Relaxed point defects in LiSiB (P63mc)

Each is one defect in a periodic cell, named by the atoms that it adds and removes. Nearby atoms may have rearranged, and its site needn't be the most stable one. Unless it was free, the lattice is the bulk crystal's, which may come from another functional.

One interstitial Si atom (B36Li36Si37, charge -1, atomic moments summing to 0.5 μB), loosely relaxed in r2SCAN:
109
Lattice="10.5451 0 0 5.2726 9.1323 0 0 0 11.6003" pbc="T T T"
Si 11.02 2.288 0.105
Si 9.186 1.247 0.38
Li 3.521 0.039 1.328
Li 5.289 3.048 1.334
Li 3.529 6.096 1.337
Li 7.085 6.112 1.303
Li 10.58 6.073 1.326
Li 12.284 9.127 1.336
Li 8.736 3.171 1.449
Li 5.386 9.058 1.462
Li 1.95 3.15 1.598
B 5.319 5.103 2.147
B 3.58 2.039 2.201
B 6.992 2.043 2.209
B 8.827 5.103 2.19
B 12.342 5.124 2.199
B 7.082 8.13 2.181
B 10.561 8.125 2.169
B 14.065 8.092 2.187
B 10.737 2.133 2.275
Si 8.829 1.048 2.682
Si 5.3 7.098 2.843
Si 8.822 7.121 2.843
Si 1.84 1.045 2.9
Si 5.283 1.033 2.861
Si 3.593 4.1 2.885
Si 7.033 4.086 2.854
Si 10.604 4.106 2.891
Si 12.324 7.11 2.853
Li 7.121 0.057 4.181
Li 10.523 0.058 4.201
Li 5.316 3.026 4.246
Li 8.823 3.006 4.211
Li 7.069 6.113 4.235
Li 14.07 6.129 4.238
Li 3.549 0.004 4.272
Li 1.77 3.057 4.252
Li 10.567 6.11 4.26
B 7.05 4.07 5.048
B 5.293 7.114 5.043
B 1.785 1.014 5.089
B 5.29 1.007 5.065
B 8.806 1.026 5.115
B 3.551 4.076 5.064
B 10.562 4.076 5.091
B 8.803 7.106 5.071
B 12.312 7.119 5.057
Si 3.536 2.043 5.745
Si 7.046 2.042 5.733
Si 5.308 5.095 5.73
Si 8.802 5.075 5.743
Si 12.326 5.084 5.742
Si 7.04 8.129 5.744
Si 10.56 8.123 5.736
Si 14.079 8.121 5.728
Si 10.552 2.032 5.764
Li 3.516 0.004 7.122
Li 10.542 0.01 7.146
Li 8.8 3.028 7.146
Li 12.291 3.035 7.136
Li 5.286 3.08 7.101
Li 3.554 6.074 7.106
Li 10.552 6.078 7.12
Li 12.279 9.114 7.071
Li 7.047 6.092 7.153
B 7.008 2.045 7.885
B 3.518 2.053 7.936
B 12.328 5.062 7.935
B 14.065 8.084 7.882
B 10.541 2.023 8.01
B 5.311 5.093 7.963
B 8.81 5.076 7.958
B 7.048 8.129 7.958
B 10.56 8.121 7.968
Si 8.669 0.938 8.55
Si 5.248 1.072 8.6
Si 7.077 4.039 8.645
Si 3.555 4.08 8.608
Si 5.282 7.15 8.644
Si 8.797 7.102 8.639
Si 12.339 7.05 8.597
Si 1.771 1.012 8.654
Si 10.552 4.065 8.653
Li 1.844 3.088 9.908
Li 11.91 8.905 9.904
Li 5.266 3.08 10.015
Li 3.541 6.062 10.01
Li 7.024 6.085 10.02
Li 10.565 6.124 10.031
Li 8.83 9.12 10.023
Li 10.468 0.258 10.168
Li 8.96 2.851 10.157
B 8.279 0.715 10.466
B 1.871 1.035 10.832
B 7.068 4.023 10.833
B 10.621 4.131 10.831
B 5.265 7.151 10.826
B 5.204 1.045 10.865
B 3.541 4.07 10.867
B 12.298 7.024 10.865
B 8.772 7.084 10.864
Si 3.525 2.042 11.525
Si 6.929 1.982 11.458
Si 8.827 5.048 11.511
Si 5.297 5.087 11.535
Si 12.32 5.069 11.527
Si 13.979 8.047 11.454
Si 7.032 8.158 11.511
Si 10.51 8.097 11.574

One interstitial Si atom (B36Li36Si37, charge -3, atomic moments summing to 0.5 μB), loosely relaxed in r2SCAN:
109
Lattice="10.5451 0 0 5.2726 9.1323 0 0 0 11.6003" pbc="T T T"
Li 8.872 9.088 1.045
Li 8.512 3.204 1.232
Li 5.34 3.054 1.319
Li 7.061 6.031 1.323
Li 3.514 6.084 1.304
Li 10.561 6.084 1.319
Li 12.295 9.109 1.317
Li 0.23 0.18 1.48
Li 1.726 2.704 1.482
B 10.115 2.252 1.899
B 3.695 2.018 2.045
B 7.121 7.992 2.048
B 12.316 5.008 2.109
B 10.58 8.097 2.137
B 14.113 8.148 2.116
B 6.979 1.985 2.164
B 5.275 5.085 2.151
B 8.799 5.13 2.169
Si 5.245 0.985 2.828
Si 8.709 1.069 2.775
Si 3.519 3.997 2.79
Si 7.018 4.065 2.846
Si 10.52 4.085 2.792
Si 5.325 7.142 2.795
Si 12.333 7.083 2.798
Si 8.805 7.157 2.842
Si 2.449 0.645 2.906
Si 11.155 1.691 3.346
Li 7.03 -0.001 4.177
Li 5.28 3.003 4.193
Li 8.787 3.063 4.202
Li 3.579 6.056 4.157
Li 7.073 6.109 4.185
Li 10.544 6.091 4.195
Li 1.922 3.019 4.51
Li 5.368 9.02 4.497
Li 3.487 0.037 4.753
B 12.337 7.081 5.009
B 5.313 1.01 5.075
B 8.742 1.009 5.051
B 7.045 4.048 5.061
B 3.579 4.062 5.075
B 10.557 4.097 5.069
B 5.298 7.053 5.067
B 8.812 7.08 5.061
Si 10.556 2.017 5.622
Si 7.031 2.012 5.734
Si 5.306 5.054 5.725
Si 8.809 5.08 5.744
Si 12.331 5.101 5.718
Si 10.608 8.087 5.734
Si 14.049 8.09 5.711
Si 3.623 2.059 5.887
Si 7.061 8.021 5.874
B 1.844 0.986 5.983
Li 7.062 0.017 7.131
Li 10.476 0.031 7.075
Li 8.835 3.005 7.101
Li 12.222 3.088 7.065
Li 10.554 6.05 7.136
Li 3.559 6.062 7.12
Li 5.347 3.057 7.205
Li 7.047 6.021 7.201
Li 8.882 9.075 7.157
B 12.332 5.073 7.943
B 10.6 8.091 7.947
B 14.078 8.102 7.936
B 7.064 2.023 7.969
B 3.62 2.074 8.018
B 10.499 2.052 8.034
B 5.294 5.069 7.971
B 8.816 5.059 7.961
B 7.047 8.011 8.018
Si 1.776 1.013 8.097
Si 12.343 7.084 8.625
Si 5.318 0.994 8.666
Si 8.799 1.012 8.658
Si 7.062 4.042 8.654
Si 10.556 4.049 8.653
Si 3.535 4.067 8.657
Si 5.28 7.089 8.656
Si 8.828 7.08 8.662
Li 0.237 0.149 9.895
Li 3.283 0.143 9.906
Li 1.758 2.779 9.894
Li 5.268 3.028 10.011
Li 8.81 3.03 10.012
Li 7.044 6.114 10.008
Li 10.599 6.073 10.026
Li 12.343 9.095 10.036
Li 3.529 6.089 10.073
B 5.271 0.969 10.818
B 8.787 0.988 10.809
B 3.519 4.049 10.826
B 10.56 4.064 10.808
B 5.283 7.104 10.825
B 8.818 7.116 10.816
B 12.335 7.075 10.846
B 7.045 4.047 10.858
B 1.74 1.028 11.145
Si 7.015 1.975 11.513
Si 3.526 2.053 11.543
Si 10.481 2.066 11.522
Si 12.316 4.992 11.527
Si 5.282 5.072 11.522
Si 8.82 5.11 11.507
Si 7.017 8.1 11.546
Si 10.589 8.084 11.479
Si 14.132 8.144 11.533

One interstitial B atom (B37Li36Si36, charge +1), loosely relaxed in r2SCAN:
109
Lattice="10.5451 0 0 5.2726 9.1323 0 0 0 11.6003" pbc="T T T"
B 1.222 0.721 1.046
Li 3.496 0.058 1.283
Li 1.819 2.987 1.288
Li 3.511 6.073 1.341
Li 10.557 6.087 1.325
Li 15.384 8.956 1.307
Li 12.304 9.122 1.334
Li 8.786 3.043 1.364
Li 5.37 3.094 1.365
Li 7.041 6.084 1.355
B 10.572 1.881 2.089
B 6.918 8.207 2.089
B 7.067 2.028 2.179
B 3.645 2.092 2.19
B 12.318 5.046 2.163
B 5.298 5.102 2.175
B 8.807 5.076 2.164
B 13.956 8.043 2.248
B 10.538 8.135 2.162
Si 10.595 4.035 2.826
Si 5.241 7.104 2.849
Si 8.799 7.152 2.826
Si 5.318 1.029 2.85
Si 8.762 0.988 2.867
Si 1.916 1.096 2.86
Si 3.555 4.08 2.854
Si 7.056 4.07 2.863
Si 12.261 7.07 2.864
Li 0.04 0.02 4.183
Li 5.283 3.046 4.233
Li 7.032 6.088 4.242
Li 10.527 6.072 4.238
Li 14.052 6.102 4.249
Li 8.791 3.049 4.251
Li 1.786 3.094 4.27
Li 8.852 9.126 4.274
Li 12.306 9.106 4.253
B 1.775 1.018 5.062
B 5.292 1.011 5.085
B 8.798 1.003 5.067
B 10.553 4.036 5.062
B 3.531 4.066 5.081
B 7.036 4.056 5.073
B 5.275 7.11 5.066
B 8.778 7.109 5.062
B 12.285 7.083 5.082
Si 3.533 2.035 5.744
Si 7.042 2.029 5.747
Si 10.553 2.02 5.733
Si 5.283 5.078 5.745
Si 8.79 5.073 5.738
Si 7.03 8.123 5.733
Si 14.061 8.113 5.738
Si 12.304 5.071 5.755
Si 10.549 8.109 5.757
Li 1.764 3.044 7.134
Li 5.282 3.043 7.135
Li 8.799 3.043 7.136
Li 3.517 6.077 7.13
Li 7.04 6.091 7.137
Li 8.799 9.126 7.133
Li 12.298 9.128 7.131
Li 15.801 9.114 7.118
Li 10.545 6.08 7.151
B 3.52 2.025 7.995
B 7.046 2.033 7.962
B 10.555 2.015 7.971
B 5.289 5.076 7.962
B 8.803 5.076 7.979
B 12.313 5.065 7.969
B 7.03 8.125 7.974
B 10.549 8.119 7.971
B 14.059 8.111 7.961
Si 1.749 1.004 8.608
Si 5.286 1.019 8.645
Si 8.79 1.003 8.634
Si 3.53 4.06 8.643
Si 7.045 4.064 8.634
Si 5.269 7.102 8.633
Si 12.293 7.091 8.633
Si 10.565 4.043 8.652
Si 8.79 7.118 8.653
Li 0.022 0.01 10.026
Li 8.777 3.045 10.015
Li 5.323 3.066 10.015
Li 3.511 6.071 9.998
Li 7.032 6.075 10.019
Li 10.53 6.072 10.035
Li 12.295 9.126 10.002
Li 3.523 0.039 10.055
Li 1.806 3.022 10.054
B 5.246 7.104 10.847
B 12.267 7.072 10.84
B 5.322 1.024 10.858
B 8.784 0.978 10.86
B 10.564 4.023 10.873
B 3.555 4.081 10.861
B 7.044 4.058 10.875
B 8.775 7.123 10.876
B 1.884 1.075 11.071
Si 7.057 2.019 11.537
Si 10.491 1.983 11.546
Si 5.283 5.091 11.538
Si 12.313 5.052 11.539
Si 6.955 8.094 11.548
Si 10.54 8.126 11.539
Si 13.978 8.054 11.463
Si 3.659 2.1 11.555
Si 8.787 5.068 11.552

Si in place of one Li atom (B36Li35Si37, charge +1), relaxed in r2SCAN:
108
Lattice="10.5451 0 0 5.2726 9.1323 0 0 0 11.6003" pbc="T T T"
Li 5.276 3.04 1.32
Li 8.789 3.049 1.309
Li 12.295 3.047 1.308
Li 7.04 6.081 1.308
Li 10.546 6.084 1.312
Li 14.049 6.092 1.316
Li 8.789 9.115 1.309
Li 12.306 9.109 1.316
Si 5.286 9.13 1.452
B 10.558 1.98 2.14
B 5.277 5.065 2.147
B 7.007 8.146 2.143
B 14.115 8.147 2.129
B 3.533 2.035 2.151
B 7.028 2.029 2.151
B 8.795 5.074 2.162
B 12.313 5.07 2.162
B 10.55 8.124 2.159
Si 5.276 1.013 2.839
Si 3.519 4.06 2.841
Si 7.035 4.059 2.846
Si 1.82 1.048 2.877
Si 8.738 1.042 2.877
Si 10.554 4.088 2.865
Si 5.275 7.043 2.882
Si 8.825 7.093 2.861
Si 12.266 7.082 2.866
Li 5.276 3.043 4.232
Li 0.007 0.004 4.27
Li 8.793 3.075 4.267
Li 12.309 3.076 4.267
Li 7.063 6.076 4.269
Li 10.543 6.087 4.309
Li 14.034 6.075 4.269
Li 8.819 9.118 4.266
Li 12.278 9.117 4.263
B 1.761 1.012 5.063
B 5.272 1.012 5.067
B 8.78 1.01 5.06
B 3.517 4.051 5.066
B 7.026 4.051 5.067
B 10.544 4.052 5.076
B 5.269 7.092 5.064
B 8.788 7.096 5.074
B 12.295 7.096 5.073
Si 3.523 2.031 5.745
Si 7.024 2.03 5.745
Si 10.546 2.03 5.747
Si 5.273 5.065 5.744
Si 7.035 8.115 5.747
Si 14.055 8.115 5.748
Si 8.787 5.07 5.762
Si 12.305 5.07 5.762
Si 10.546 8.119 5.761
Li 3.518 0 7.149
Li 1.761 3.04 7.144
Li 5.273 3.04 7.144
Li 8.785 3.041 7.146
Li 3.516 6.082 7.149
Li 7.029 6.081 7.15
Li 5.272 9.127 7.149
Li 12.299 9.13 7.148
Li 10.545 6.087 7.156
B 3.523 2.031 7.963
B 7.037 2.031 7.96
B 10.552 2.028 7.962
B 5.28 5.073 7.964
B 8.795 5.075 7.972
B 12.312 5.073 7.969
B 7.036 8.119 7.962
B 10.551 8.121 7.973
B 14.066 8.118 7.964
Si 1.766 1.018 8.637
Si 5.277 1.019 8.645
Si 8.785 1.018 8.635
Si 3.521 4.058 8.644
Si 7.033 4.058 8.643
Si 10.552 4.056 8.646
Si 5.277 7.096 8.637
Si 8.79 7.106 8.647
Si 12.306 7.101 8.649
Li 0.003 0 10.028
Li 3.529 0 10.031
Li 5.277 3.048 10.035
Li 1.768 3.053 10.036
Li 8.792 3.053 10.035
Li 7.043 6.083 10.033
Li 10.544 6.082 10.027
Li 14.057 6.084 10.033
Li 12.3 9.127 10.034
B 1.778 1.021 10.846
B 8.766 1.019 10.84
B 5.27 7.075 10.842
B 5.273 1.012 10.864
B 3.516 4.053 10.868
B 7.03 4.053 10.866
B 10.552 4.05 10.872
B 8.789 7.104 10.869
B 12.298 7.094 10.874
Si 3.522 2.03 11.531
Si 7.026 2.026 11.529
Si 10.547 1.987 11.52
Si 5.271 5.069 11.529
Si 8.793 5.073 11.532
Si 12.3 5.074 11.532
Si 6.995 8.137 11.519
Si 10.547 8.111 11.529
Si 14.097 8.135 11.521

Si in place of one Li atom (B36Li35Si37, charge -1), loosely relaxed in r2SCAN:
108
Lattice="10.5451 0 0 5.2726 9.1323 0 0 0 11.6003" pbc="T T T"
Si 10.557 1.831 0.041
Li 6.954 0.005 1.345
Li 3.839 0.22 1.28
Li 5.271 3.003 1.342
Li 8.848 3.036 1.314
Li 12.25 3.06 1.319
Li 10.531 6.071 1.333
Li 13.974 6.062 1.26
Li 6.878 6.262 1.409
Si 5.479 8.468 1.405
B 7.424 8.362 1.985
B 8.762 5.1 2.148
B 10.571 1.944 2.164
B 7.059 2.039 2.162
B 3.523 2.11 2.179
B 5.234 4.999 2.157
B 12.284 5.074 2.173
B 10.546 8.095 2.184
B 13.926 8.117 2.169
Si 8.798 0.987 2.811
Si 1.846 1.06 2.778
Si 3.511 4.069 2.833
Si 7.027 4.076 2.822
Si 8.811 7.143 2.789
Si 12.24 7.103 2.844
Si 5.305 1.044 2.883
Si 10.538 4.065 2.854
Si 4.953 6.896 2.931
Li 8.77 3.028 4.212
Li 12.3 3.047 4.218
Li 5.26 3.078 4.22
Li 7.024 6.135 4.172
Li 10.511 6.094 4.239
Li 5.32 9.123 4.155
Li 8.787 9.128 4.199
Li 12.32 9.119 4.228
Li 13.9 6.026 4.363
B 1.767 1.006 5.047
B 5.222 7.08 5.046
B 5.274 1.02 5.061
B 8.788 0.996 5.054
B 3.494 4.042 5.083
B 10.52 4.048 5.062
B 7.017 4.066 5.052
B 8.771 7.107 5.059
B 12.259 7.102 5.089
Si 3.514 2.024 5.737
Si 7.028 2.031 5.735
Si 10.54 2.013 5.723
Si 5.256 5.074 5.739
Si 8.768 5.075 5.73
Si 7.022 8.117 5.72
Si 10.53 8.126 5.745
Si 14.046 8.113 5.74
Si 12.254 5.053 5.772
Li 1.754 3.025 7.141
Li 8.79 3.035 7.13
Li 5.274 3.057 7.136
Li 7.024 6.082 7.139
Li 10.527 6.094 7.141
Li 14.041 6.078 7.146
Li 8.769 9.127 7.141
Li 12.308 9.126 7.141
Li 15.808 9.126 7.14
B 3.525 2.032 7.953
B 7.043 2.036 7.959
B 10.548 2.022 7.955
B 5.273 5.081 7.982
B 8.788 5.072 7.951
B 12.286 5.065 7.97
B 7.026 8.115 7.972
B 10.545 8.13 7.96
B 14.063 8.11 7.982
Si 1.755 1.025 8.642
Si 5.29 1.035 8.626
Si 10.529 4.042 8.648
Si 8.791 7.087 8.638
Si 8.798 1.006 8.662
Si 3.501 4.063 8.652
Si 7.043 4.07 8.661
Si 5.276 7.105 8.651
Si 12.294 7.095 8.653
Li 3.593 0.031 9.942
Li 5.277 3.062 10.036
Li 10.544 6.044 10.025
Li 12.292 9.124 10.032
Li 8.821 3.017 10.102
Li 12.253 3.044 10.067
Li 14.071 6.115 10.08
Li 7.007 6.155 10.124
Li 5.335 9.061 10.145
B 1.81 1.035 10.805
B 8.844 7.086 10.805
B 5.275 1.022 10.88
B 8.766 0.986 10.855
B 10.526 4.023 10.903
B 3.501 4.069 10.85
B 7.025 4.059 10.861
B 12.281 7.087 10.861
B 5.245 7.075 11.046
Si 7.036 2.028 11.54
Si 3.499 2.082 11.51
Si 12.263 5.062 11.529
Si 10.556 8.073 11.51
Si 5.261 5.046 11.575
Si 8.765 5.079 11.554
Si 14.028 8.14 11.579
Si 7.329 8.249 11.556

Si in place of one Li atom (B36Li35Si37, charge -3), loosely relaxed in r2SCAN:
108
Lattice="10.5451 0 0 5.2726 9.1323 0 0 0 11.6003" pbc="T T T"
Si 14.241 8.169 0.071
Li 3.841 0.216 1.218
Li 5.275 3.047 1.326
Li 10.528 6.102 1.313
Li 13.955 6.098 1.283
Li 12.253 9.091 1.282
Li 9.04 3.033 1.456
Li 12.022 3.074 1.478
Li 6.844 6.326 1.465
Si 5.514 8.624 1.713
B 7.491 8.352 1.926
B 10.573 1.475 2.054
B 8.728 5.161 2.145
B 7.068 2.049 2.158
B 3.511 2.138 2.158
B 5.231 5.058 2.162
B 12.29 5.124 2.17
B 10.539 8.104 2.176
B 13.856 8.088 2.221
Si 8.777 0.935 2.818
Si 1.891 1.01 2.767
Si 5.308 1.05 2.845
Si 3.496 4.093 2.812
Si 7.038 4.096 2.798
Si 12.22 7.097 2.82
Si 8.796 7.152 2.762
Si 10.519 4.316 2.946
Si 4.893 6.952 3.008
Li 12.235 3.039 4.15
Li 8.819 3.017 4.162
Li 5.261 3.084 4.179
Li 6.999 6.151 4.155
Li 5.313 9.123 4.197
Li 8.817 9.104 4.181
Li 12.314 9.094 4.203
Li 10.508 6.215 4.329
Li 13.859 6.025 4.371
B 1.778 0.995 5.025
B 5.277 1.031 5.038
B 8.779 0.992 5.049
B 7.022 4.07 5.025
B 3.479 4.037 5.056
B 10.511 4.103 5.07
B 5.194 7.069 5.091
B 8.753 7.114 5.068
B 12.249 7.112 5.115
Si 3.509 2.025 5.703
Si 7.037 2.031 5.703
Si 10.534 2.007 5.712
Si 5.245 5.052 5.732
Si 8.767 5.08 5.726
Si 7.019 8.119 5.728
Si 12.239 5.054 5.777
Si 10.531 8.149 5.758
Si 14.03 8.109 5.759
Li 3.497 0 7.141
Li 1.761 3.022 7.131
Li 5.272 3.026 7.129
Li 8.78 3.028 7.123
Li 7.021 6.073 7.117
Li 10.524 6.095 7.135
Li 14.038 6.078 7.142
Li 5.254 9.101 7.151
Li 12.305 9.126 7.154
B 3.527 2.03 7.945
B 10.55 2.01 7.936
B 5.274 5.057 7.936
B 7.042 2.03 7.953
B 8.784 5.064 7.951
B 12.286 5.057 7.973
B 7.03 8.106 7.951
B 10.543 8.132 7.952
B 14.056 8.101 7.987
Si 1.765 1.019 8.631
Si 5.295 1.022 8.646
Si 10.53 4.023 8.641
Si 5.284 7.047 8.642
Si 8.805 7.092 8.634
Si 8.792 0.998 8.659
Si 3.513 4.068 8.651
Si 7.031 4.054 8.651
Si 12.28 7.088 8.675
Li 3.57 0.024 9.995
Li 10.532 5.995 10.039
Li 5.33 9.059 10.028
Li 5.279 3.046 10.064
Li 8.815 3.03 10.112
Li 12.273 3.053 10.06
Li 7.064 6.121 10.095
Li 14.065 6.167 10.119
Li 12.363 9.089 10.104
B 1.791 1.016 10.779
B 8.804 0.985 10.85
B 3.511 4.082 10.839
B 8.849 7.097 10.774
B 5.286 1.015 10.88
B 10.535 3.995 10.94
B 7.026 4.053 10.857
B 5.329 7.064 10.875
B 12.269 7.068 10.859
Si 3.469 2.105 11.534
Si 5.28 5.086 11.538
Si 12.279 5.053 11.546
Si 10.561 8.061 11.482
Si 7.209 8.186 11.524
Si 10.566 1.825 11.58
Si 7.071 2.036 11.565
Si 8.749 5.08 11.577

Si in place of one Li atom (B36Li35Si37, charge -2, atomic moments summing to 0.4 μB), loosely relaxed in r2SCAN:
108
Lattice="10.5451 0 0 5.2726 9.1323 0 0 0 11.6003" pbc="T T T"
Si 14.169 8.157 0.033
Li 3.839 0.211 1.222
Li 5.275 3.043 1.326
Li 10.528 6.092 1.315
Li 13.965 6.084 1.283
Li 12.237 9.11 1.302
Li 8.979 3.021 1.405
Li 12.095 3.055 1.427
Li 6.86 6.31 1.459
Si 5.52 8.645 1.723
B 7.485 8.348 1.943
B 10.574 1.554 2.045
B 8.747 5.136 2.149
B 7.062 2.047 2.156
B 3.519 2.13 2.156
B 5.24 5.054 2.159
B 12.287 5.102 2.172
B 10.541 8.099 2.181
B 13.873 8.086 2.187
Si 8.77 0.937 2.812
Si 1.898 1.015 2.777
Si 3.505 4.091 2.819
Si 7.034 4.093 2.807
Si 12.226 7.099 2.826
Si 8.805 7.152 2.774
Si 5.304 1.05 2.854
Si 10.524 4.226 2.915
Si 4.896 6.944 3.003
Li 8.793 3.019 4.175
Li 12.264 3.045 4.169
Li 5.26 3.081 4.196
Li 7 6.15 4.159
Li 5.314 9.124 4.217
Li 8.818 9.103 4.2
Li 12.303 9.101 4.219
Li 10.505 6.171 4.299
Li 13.869 6.023 4.38
B 1.777 0.998 5.027
B 5.274 1.028 5.047
B 8.781 0.992 5.044
B 7.018 4.069 5.034
B 3.484 4.036 5.065
B 10.512 4.082 5.065
B 5.194 7.07 5.087
B 8.758 7.109 5.065
B 12.249 7.109 5.101
Si 3.511 2.024 5.718
Si 7.03 2.032 5.718
Si 10.539 2.016 5.712
Si 5.246 5.058 5.741
Si 8.762 5.078 5.726
Si 7.021 8.115 5.728
Si 12.244 5.053 5.777
Si 10.529 8.138 5.758
Si 14.031 8.111 5.757
Li 1.761 3.024 7.135
Li 5.272 3.033 7.134
Li 8.785 3.034 7.122
Li 7.023 6.077 7.129
Li 10.524 6.091 7.137
Li 14.041 6.079 7.144
Li 8.771 9.13 7.145
Li 15.804 9.11 7.144
Li 12.303 9.127 7.15
B 3.526 2.03 7.95
B 10.55 2.016 7.938
B 7.043 2.031 7.955
B 5.274 5.063 7.953
B 8.785 5.067 7.951
B 12.288 5.061 7.973
B 7.03 8.11 7.956
B 10.544 8.129 7.957
B 14.057 8.106 7.981
Si 1.763 1.021 8.631
Si 5.291 1.023 8.643
Si 10.529 4.031 8.642
Si 5.282 7.069 8.646
Si 8.802 7.091 8.637
Si 8.792 1.003 8.654
Si 3.511 4.066 8.651
Si 7.035 4.059 8.653
Si 12.289 7.092 8.665
Li 3.568 0.025 9.991
Li 10.545 6.017 10.036
Li 5.322 9.069 10.041
Li 8.811 3.031 10.101
Li 5.279 3.052 10.057
Li 12.272 3.053 10.054
Li 7.054 6.122 10.09
Li 14.07 6.141 10.095
Li 12.341 9.106 10.079
B 1.791 1.022 10.782
B 8.793 0.987 10.848
B 3.511 4.08 10.846
B 8.841 7.095 10.788
B 5.282 1.017 10.879
B 10.532 4.006 10.926
B 7.025 4.056 10.86
B 5.316 7.078 10.903
B 12.293 7.08 10.864
Si 3.478 2.101 11.527
Si 5.28 5.084 11.549
Si 12.278 5.055 11.543
Si 10.562 8.066 11.491
Si 7.203 8.2 11.528
Si 10.563 1.838 11.571
Si 7.059 2.036 11.558
Si 8.755 5.08 11.568

B in place of one Li atom (B37Li35Si36, charge +1, atomic moments summing to 0.5 μB), relaxed in r2SCAN:
108
Lattice="10.5451 0 0 5.2726 9.1323 0 0 0 11.6003" pbc="T T T"
Li 5.276 3.04 1.293
Li 8.843 3.044 1.304
Li 12.249 3.036 1.313
Li 10.554 6.08 1.278
Li 14.032 6.13 1.308
Li 7.067 6.151 1.315
Li 8.743 9.066 1.326
Li 12.326 9.08 1.313
B 15.773 9.116 1.927
B 6.802 8.273 2.046
B 10.561 1.815 2.08
B 3.528 2.032 2.136
B 7.037 2.027 2.129
B 5.279 5.076 2.122
B 14.224 8.217 2.066
B 8.795 5.072 2.158
B 12.313 5.066 2.161
B 10.549 8.121 2.159
Si 1.792 1.038 2.845
Si 5.276 1.016 2.829
Si 3.523 4.058 2.828
Si 7.035 4.061 2.83
Si 8.758 1.029 2.857
Si 10.547 4.127 2.888
Si 8.887 7.046 2.9
Si 5.262 7.071 2.853
Si 12.241 7.066 2.885
Li 5.278 3.044 4.229
Li 1.773 3.062 4.247
Li 7.05 6.085 4.246
Li 8.808 9.127 4.24
Li 0.017 0.005 4.292
Li 8.79 3.064 4.253
Li 14.048 6.073 4.258
Li 12.287 9.126 4.252
Li 10.564 6.082 4.39
B 8.783 1.011 5.045
B 5.271 7.092 5.044
B 1.765 1.013 5.05
B 5.273 1.013 5.059
B 3.521 4.05 5.06
B 7.027 4.052 5.056
B 10.546 4.05 5.065
B 8.793 7.093 5.067
B 12.305 7.098 5.069
Si 3.523 2.029 5.739
Si 7.027 2.03 5.737
Si 10.549 2.029 5.741
Si 5.276 5.067 5.738
Si 7.036 8.115 5.741
Si 14.062 8.115 5.741
Si 8.781 5.065 5.758
Si 12.317 5.062 5.76
Si 10.549 8.129 5.759
Li 1.765 3.037 7.147
Li 5.273 3.04 7.142
Li 8.785 3.039 7.146
Li 3.519 6.081 7.15
Li 12.302 9.131 7.148
Li 3.519 0.001 7.151
Li 7.03 6.08 7.15
Li 10.545 6.086 7.161
Li 5.274 9.127 7.152
B 3.525 2.031 7.958
B 7.037 2.031 7.955
B 10.553 2.03 7.953
B 5.281 5.072 7.956
B 8.794 5.074 7.973
B 12.313 5.073 7.973
B 7.037 8.119 7.952
B 10.552 8.121 7.975
B 14.069 8.119 7.954
Si 1.774 1.022 8.632
Si 5.279 1.016 8.648
Si 8.778 1.022 8.631
Si 3.522 4.058 8.646
Si 7.035 4.057 8.646
Si 10.551 4.051 8.645
Si 5.277 7.087 8.632
Si 8.786 7.108 8.648
Si 12.313 7.105 8.647
Li 0.002 0 9.941
Li 5.275 3.047 10.044
Li 12.298 3.042 10.049
Li 10.55 6.089 10.039
Li 8.81 3.043 10.051
Li 7.042 6.102 10.052
Li 14.06 6.103 10.051
Li 8.787 9.125 10.051
Li 12.317 9.118 10.052
B 1.755 1.009 10.827
B 8.789 1.009 10.829
B 5.273 7.101 10.83
B 5.275 1.01 10.859
B 10.546 4.039 10.894
B 3.518 4.054 10.862
B 7.031 4.053 10.86
B 8.774 7.106 10.891
B 12.308 7.1 10.89
Si 10.549 1.912 11.535
Si 3.511 2.022 11.533
Si 7.039 2.023 11.528
Si 5.277 5.082 11.53
Si 8.787 5.072 11.532
Si 12.308 5.066 11.531
Si 10.543 8.119 11.533
Si 6.933 8.176 11.527
Si 14.152 8.17 11.534
